Relaxed structures from a DFT study of NbF5 adsorbed on Si-terminated NbSi2(10-12)

They can include metastable forms and reference structures, such as a clean host or a free molecule. Learned potentials proposed many of the starting structures, and made any amorphous part.

A slab (F5Nb28Si60), relaxed in rev-vdW-DF2 with the first 45 atoms held:
93
Lattice="14.3393 0 0 -4.658 10.7008 0 0 0 25" pbc="T T F"
Si 10.837 1.617 6
Si 6.56 2.243 6.037
Si -0.275 5.184 6
Si 9.787 5.81 6.037
Si 2.952 8.751 6
Si -1.325 9.377 6.037
Si 13.782 0.504 6.487
Si 2.67 4.071 6.487
Si 5.897 7.638 6.487
Nb 8.364 0.541 6.881
Si 4.105 1.081 6.863
Nb 11.592 4.108 6.881
Si 7.332 4.648 6.863
Nb 0.479 7.674 6.881
Si 10.559 8.215 6.863
Nb 0.284 2.986 7.313
Nb 3.511 6.553 7.313
Nb 6.738 10.12 7.313
Nb 1.702 0.082 7.744
Nb 4.929 3.648 7.744
Nb 8.156 7.215 7.744
Si 9.119 3.031 7.763
Si -1.993 6.598 7.763
Si 1.234 10.165 7.763
Si 12.238 1.901 8.138
Si 1.126 5.468 8.138
Si 4.353 9.035 8.138
Si 6.803 2.023 8.588
Si 2.526 2.649 8.626
Si 10.03 5.59 8.588
Si 5.753 6.216 8.626
Si -1.082 9.157 8.588
Si 8.981 9.783 8.626
Si 9.748 0.911 9.076
Si -1.364 4.478 9.076
Si 1.863 8.045 9.076
Nb 4.331 0.947 9.47
Si 0.071 1.487 9.451
Nb 7.558 4.514 9.47
Si 3.298 5.054 9.451
Nb 10.785 8.081 9.47
Si 6.525 8.621 9.451
Nb 10.589 3.393 9.901
Nb -0.523 6.96 9.901
Nb 2.704 10.526 9.901
Nb 12.016 0.478 10.336
Si 5.09 3.418 10.318
Nb 0.894 4.062 10.3
Si 8.331 7.003 10.338
Nb 4.106 7.634 10.296
Si -2.775 10.567 10.325
Si 8.228 2.291 10.728
Si 11.44 5.872 10.724
Si 0.339 9.428 10.704
Si 2.744 2.433 11.24
Si 12.815 3.065 11.162
Si 5.895 6 11.237
Si 1.72 6.628 11.168
Si 9.212 9.575 11.242
Si 4.944 10.217 11.201
Si 5.745 1.321 11.725
Si 8.949 4.875 11.728
Si -2.193 8.431 11.759
Nb 0.331 1.443 11.998
Nb 3.529 4.944 12.04
Nb 6.766 8.534 11.999
Si 2.537 9.029 12.148
Si -0.639 5.462 12.196
Si 10.473 1.881 12.271
Nb 3.397 0.198 12.402
Nb 6.58 3.753 12.393
Nb 9.764 7.34 12.469
Si 12.367 0.294 12.945
Nb 8.017 0.84 12.879
Si 1.154 3.832 12.937
Nb 11.197 4.447 12.873
Si 4.335 7.395 12.901
Nb 0.078 8.019 12.861
Si 4.202 2.639 13.198
Si 7.317 6.236 13.195
Si -3.629 9.957 13.18
Si 12.975 2.756 13.574
Si 8.909 3.278 13.617
Si 1.726 6.196 13.572
Si -2.152 6.799 13.604
Si 1.067 10.41 13.606
Si 4.99 9.589 13.746
F 9.309 7.593 14.699
Nb 7.842 8.931 14.682
F 7.021 6.74 14.847
F -4.297 9.878 14.751
F 5.753 9.048 15.299
F 7.774 10.364 15.917

A slab (F5Nb28Si60), relaxed in rev-vdW-DF2 with the first 45 atoms held:
93
Lattice="14.3393 0 0 -4.658 10.7008 0 0 0 25" pbc="T T F"
Si 10.837 1.617 6
Si 6.56 2.243 6.037
Si -0.275 5.184 6
Si 9.787 5.81 6.037
Si 2.952 8.751 6
Si -1.325 9.377 6.037
Si 13.782 0.504 6.487
Si 2.67 4.071 6.487
Si 5.897 7.638 6.487
Nb 8.364 0.541 6.881
Si 4.105 1.081 6.863
Nb 11.592 4.108 6.881
Si 7.332 4.648 6.863
Nb 0.479 7.674 6.881
Si 10.559 8.215 6.863
Nb 0.284 2.986 7.313
Nb 3.511 6.553 7.313
Nb 6.738 10.12 7.313
Nb 1.702 0.082 7.744
Nb 4.929 3.648 7.744
Nb 8.156 7.215 7.744
Si 9.119 3.031 7.763
Si -1.993 6.598 7.763
Si 1.234 10.165 7.763
Si 12.238 1.901 8.138
Si 1.126 5.468 8.138
Si 4.353 9.035 8.138
Si 6.803 2.023 8.588
Si 2.526 2.649 8.626
Si 10.03 5.59 8.588
Si 5.753 6.216 8.626
Si -1.082 9.157 8.588
Si 8.981 9.783 8.626
Si 9.748 0.911 9.076
Si -1.364 4.478 9.076
Si 1.863 8.045 9.076
Nb 4.331 0.947 9.47
Si 0.071 1.487 9.451
Nb 7.558 4.514 9.47
Si 3.298 5.054 9.451
Nb 10.785 8.081 9.47
Si 6.525 8.621 9.451
Nb 10.589 3.393 9.901
Nb -0.523 6.96 9.901
Nb 2.704 10.526 9.901
Nb 12.016 0.478 10.336
Si 5.09 3.418 10.318
Nb 0.894 4.062 10.3
Si 8.331 7.003 10.338
Nb 4.106 7.634 10.296
Si -2.775 10.566 10.325
Si 8.228 2.291 10.729
Si 11.44 5.872 10.724
Si 0.34 9.428 10.703
Si 2.744 2.432 11.24
Si 12.815 3.065 11.162
Si 5.895 6.001 11.238
Si 1.72 6.628 11.168
Si 9.211 9.575 11.242
Si 4.943 10.217 11.201
Si 5.745 1.321 11.726
Si 8.949 4.875 11.728
Si -2.193 8.431 11.759
Nb 0.331 1.443 11.997
Nb 3.529 4.944 12.04
Nb 6.765 8.534 11.997
Si 2.537 9.029 12.148
Si -0.639 5.462 12.196
Si 10.472 1.882 12.27
Nb 3.398 0.198 12.402
Nb 6.58 3.752 12.393
Nb 9.765 7.341 12.469
Si 12.367 0.292 12.946
Nb 8.017 0.84 12.88
Si 1.153 3.831 12.937
Nb 11.197 4.447 12.873
Si 4.334 7.395 12.901
Nb 0.079 8.019 12.86
Si 4.202 2.639 13.198
Si 7.318 6.238 13.195
Si -3.628 9.956 13.18
Si 12.975 2.755 13.574
Si 8.909 3.279 13.617
Si 1.726 6.194 13.572
Si -2.152 6.8 13.604
Si 1.067 10.41 13.606
Si 4.992 9.59 13.746
F 9.308 7.597 14.698
Nb 7.842 8.936 14.684
F 7.02 6.741 14.846
F -4.298 9.88 14.751
F 5.752 9.05 15.299
F 7.773 10.366 15.921

A slab (F5Nb28Si60), relaxed in rev-vdW-DF2 with the first 45 atoms held:
93
Lattice="14.3393 0 0 -4.658 10.7008 0 0 0 25" pbc="T T F"
Si 10.837 1.617 6
Si 6.56 2.243 6.037
Si -0.275 5.184 6
Si 9.787 5.81 6.037
Si 2.952 8.751 6
Si -1.325 9.377 6.037
Si 13.782 0.504 6.487
Si 2.67 4.071 6.487
Si 5.897 7.638 6.487
Nb 8.364 0.541 6.881
Si 4.105 1.081 6.863
Nb 11.592 4.108 6.881
Si 7.332 4.648 6.863
Nb 0.479 7.674 6.881
Si 10.559 8.215 6.863
Nb 0.284 2.986 7.313
Nb 3.511 6.553 7.313
Nb 6.738 10.12 7.313
Nb 1.702 0.082 7.744
Nb 4.929 3.648 7.744
Nb 8.156 7.215 7.744
Si 9.119 3.031 7.763
Si -1.993 6.598 7.763
Si 1.234 10.165 7.763
Si 12.238 1.901 8.138
Si 1.126 5.468 8.138
Si 4.353 9.035 8.138
Si 6.803 2.023 8.588
Si 2.526 2.649 8.626
Si 10.03 5.59 8.588
Si 5.753 6.216 8.626
Si -1.082 9.157 8.588
Si 8.981 9.783 8.626
Si 9.748 0.911 9.076
Si -1.364 4.478 9.076
Si 1.863 8.045 9.076
Nb 4.331 0.947 9.47
Si 0.071 1.487 9.451
Nb 7.558 4.514 9.47
Si 3.298 5.054 9.451
Nb 10.785 8.081 9.47
Si 6.525 8.621 9.451
Nb 10.589 3.393 9.901
Nb -0.523 6.96 9.901
Nb 2.704 10.526 9.901
Nb 12.003 0.492 10.306
Si 5.118 3.445 10.347
Nb 0.888 4.07 10.313
Si 8.319 6.988 10.326
Nb 4.123 7.628 10.304
Si -2.811 10.544 10.31
Si 8.212 2.304 10.728
Si 11.454 5.863 10.704
Si 0.345 9.424 10.696
Si 2.643 2.414 11.243
Si 12.834 3.061 11.174
Si 5.956 5.994 11.235
Si 1.735 6.634 11.163
Si 4.938 10.204 11.185
Si 9.178 9.562 11.263
Si 5.747 1.279 11.728
Si 8.951 4.863 11.706
Si -2.165 8.439 11.703
Nb 0.302 1.37 12.041
Nb 6.763 8.531 12.025
Nb 3.541 4.951 12.107
Si 10.472 1.882 12.203
Si -0.69 5.46 12.175
Si 2.574 9.019 12.223
Nb 3.359 0.16 12.345
Nb 9.837 7.33 12.407
Nb 6.581 3.794 12.488
Nb 0.1 8 12.832
Si 12.257 0.233 12.947
Nb 7.971 0.875 12.877
Nb 11.2 4.449 12.86
Si 4.388 7.406 12.9
Si 1.078 3.857 12.951
Si 4.193 2.616 13.06
Si 7.503 6.282 13.124
Si -3.653 9.771 13.194
Si 12.828 2.607 13.575
Si 8.967 3.257 13.599
Si -2.166 6.856 13.613
Si 4.943 9.739 13.593
Si 1.039 10.371 13.613
Si 1.754 6.198 13.683
F 4.046 2.585 14.763
F 6.146 4.046 14.905
Nb 4.38 4.843 14.946
F 2.489 6.036 15.251
F 5.186 6.438 15.517
F 3.549 4.208 16.5

A slab (F5Nb28Si60), relaxed in rev-vdW-DF2 with the first 45 atoms held:
93
Lattice="14.3393 0 0 -4.658 10.7008 0 0 0 25" pbc="T T F"
Si 10.837 1.617 6
Si 6.56 2.243 6.037
Si -0.275 5.184 6
Si 9.787 5.81 6.037
Si 2.952 8.751 6
Si -1.325 9.377 6.037
Si 13.782 0.504 6.487
Si 2.67 4.071 6.487
Si 5.897 7.638 6.487
Nb 8.364 0.541 6.881
Si 4.105 1.081 6.863
Nb 11.592 4.108 6.881
Si 7.332 4.648 6.863
Nb 0.479 7.674 6.881
Si 10.559 8.215 6.863
Nb 0.284 2.986 7.313
Nb 3.511 6.553 7.313
Nb 6.738 10.12 7.313
Nb 1.702 0.082 7.744
Nb 4.929 3.648 7.744
Nb 8.156 7.215 7.744
Si 9.119 3.031 7.763
Si -1.993 6.598 7.763
Si 1.234 10.165 7.763
Si 12.238 1.901 8.138
Si 1.126 5.468 8.138
Si 4.353 9.035 8.138
Si 6.803 2.023 8.588
Si 2.526 2.649 8.626
Si 10.03 5.59 8.588
Si 5.753 6.216 8.626
Si -1.082 9.157 8.588
Si 8.981 9.783 8.626
Si 9.748 0.911 9.076
Si -1.364 4.478 9.076
Si 1.863 8.045 9.076
Nb 4.331 0.947 9.47
Si 0.071 1.487 9.451
Nb 7.558 4.514 9.47
Si 3.298 5.054 9.451
Nb 10.785 8.081 9.47
Si 6.525 8.621 9.451
Nb 10.589 3.393 9.901
Nb -0.523 6.96 9.901
Nb 2.704 10.526 9.901
Nb 11.999 0.493 10.307
Nb 0.894 4.056 10.305
Si 8.312 6.989 10.316
Nb 4.126 7.624 10.307
Si -2.785 10.548 10.345
Si 5.129 3.435 10.372
Si 11.439 5.873 10.7
Si 0.331 9.426 10.716
Si 8.204 2.317 10.757
Si 2.671 2.358 11.189
Si 12.836 3.058 11.17
Si 5.976 5.973 11.246
Si 1.707 6.648 11.162
Si 9.182 9.56 11.237
Si 4.948 10.209 11.175
Si 5.746 1.27 11.738
Si 8.922 4.891 11.703
Si -2.196 8.479 11.724
Nb 0.297 1.369 12.047
Nb 3.515 5.023 11.957
Nb 6.774 8.513 12.02
Si 2.642 9.002 12.119
Si 10.464 1.88 12.198
Si -0.689 5.428 12.172
Nb 9.808 7.336 12.404
Nb 3.386 0.19 12.529
Nb 6.553 3.768 12.583
Nb 11.195 4.448 12.844
Nb 0.048 7.92 12.804
Si 12.267 0.231 12.942
Si 1.147 3.766 12.928
Nb 7.994 0.887 12.962
Si 4.426 7.318 12.967
Si 3.88 2.946 13.191
Si 7.449 6.252 13.196
Si -3.735 9.767 13.223
Si 12.811 2.61 13.574
Si 9.005 3.342 13.585
Si 1.627 6.085 13.56
Si -2.196 6.849 13.598
Si 4.991 9.68 13.554
Si 1.144 9.963 13.663
F 3.623 0.415 14.689
Nb 5.454 1.524 14.663
F 6.277 3.418 14.75
F 3.624 2.884 14.886
F 7.472 1.217 15.025
F 5.288 1.467 16.539

A slab (F5Nb28Si60), relaxed in rev-vdW-DF2 with the first 45 atoms held:
93
Lattice="14.3393 0 0 -4.658 10.7008 0 0 0 25" pbc="T T F"
Si 10.837 1.617 6
Si 6.56 2.243 6.037
Si -0.275 5.184 6
Si 9.787 5.81 6.037
Si 2.952 8.751 6
Si -1.325 9.377 6.037
Si 13.782 0.504 6.487
Si 2.67 4.071 6.487
Si 5.897 7.638 6.487
Nb 8.364 0.541 6.881
Si 4.105 1.081 6.863
Nb 11.592 4.108 6.881
Si 7.332 4.648 6.863
Nb 0.479 7.674 6.881
Si 10.559 8.215 6.863
Nb 0.284 2.986 7.313
Nb 3.511 6.553 7.313
Nb 6.738 10.12 7.313
Nb 1.702 0.082 7.744
Nb 4.929 3.648 7.744
Nb 8.156 7.215 7.744
Si 9.119 3.031 7.763
Si -1.993 6.598 7.763
Si 1.234 10.165 7.763
Si 12.238 1.901 8.138
Si 1.126 5.468 8.138
Si 4.353 9.035 8.138
Si 6.803 2.023 8.588
Si 2.526 2.649 8.626
Si 10.03 5.59 8.588
Si 5.753 6.216 8.626
Si -1.082 9.157 8.588
Si 8.981 9.783 8.626
Si 9.748 0.911 9.076
Si -1.364 4.478 9.076
Si 1.863 8.045 9.076
Nb 4.331 0.947 9.47
Si 0.071 1.487 9.451
Nb 7.558 4.514 9.47
Si 3.298 5.054 9.451
Nb 10.785 8.081 9.47
Si 6.525 8.621 9.451
Nb 10.589 3.393 9.901
Nb -0.523 6.96 9.901
Nb 2.704 10.526 9.901
Nb 12.011 0.498 10.31
Si 5.078 3.415 10.32
Nb 0.885 4.061 10.314
Nb 4.118 7.629 10.308
Si -2.8 10.568 10.322
Si 8.351 7.005 10.357
Si 8.233 2.3 10.712
Si 0.336 9.442 10.702
Si 11.441 5.879 10.752
Si 12.817 3.075 11.185
Si 5.912 5.96 11.157
Si 1.73 6.625 11.165
Si 4.949 10.2 11.177
Si 2.724 2.44 11.275
Si 9.161 9.535 11.256
Si 5.708 1.323 11.695
Si 8.982 4.878 11.661
Si -2.158 8.457 11.672
Nb 0.302 1.394 12.024
Nb 3.543 4.942 12.042
Nb 6.742 8.536 12.003
Si 10.468 1.893 12.217
Si -0.645 5.452 12.224
Si 2.57 9.01 12.203
Nb 3.365 0.209 12.402
Nb 6.595 3.773 12.408
Nb 9.785 7.318 12.563
Nb 7.948 0.829 12.814
Nb 0.101 8.022 12.848
Si 4.403 7.339 12.946
Si 12.252 0.178 12.973
Si 1.153 3.813 12.951
Nb 11.175 4.48 12.968
Si -3.633 9.85 13.127
Si 4.249 2.64 13.211
Si 7.141 6.324 13.213
Si 12.806 2.514 13.572
Si 1.743 6.2 13.568
Si -2.1 6.942 13.564
Si 4.861 9.685 13.583
Si 1.038 10.429 13.601
Si 8.801 3.065 13.666
Nb 9.074 5.405 14.85
F 9.529 7.355 14.78
F 7.038 6.179 14.994
F 10.997 4.873 15.133
F 8.806 3.329 15.435
F 9.04 5.65 16.729
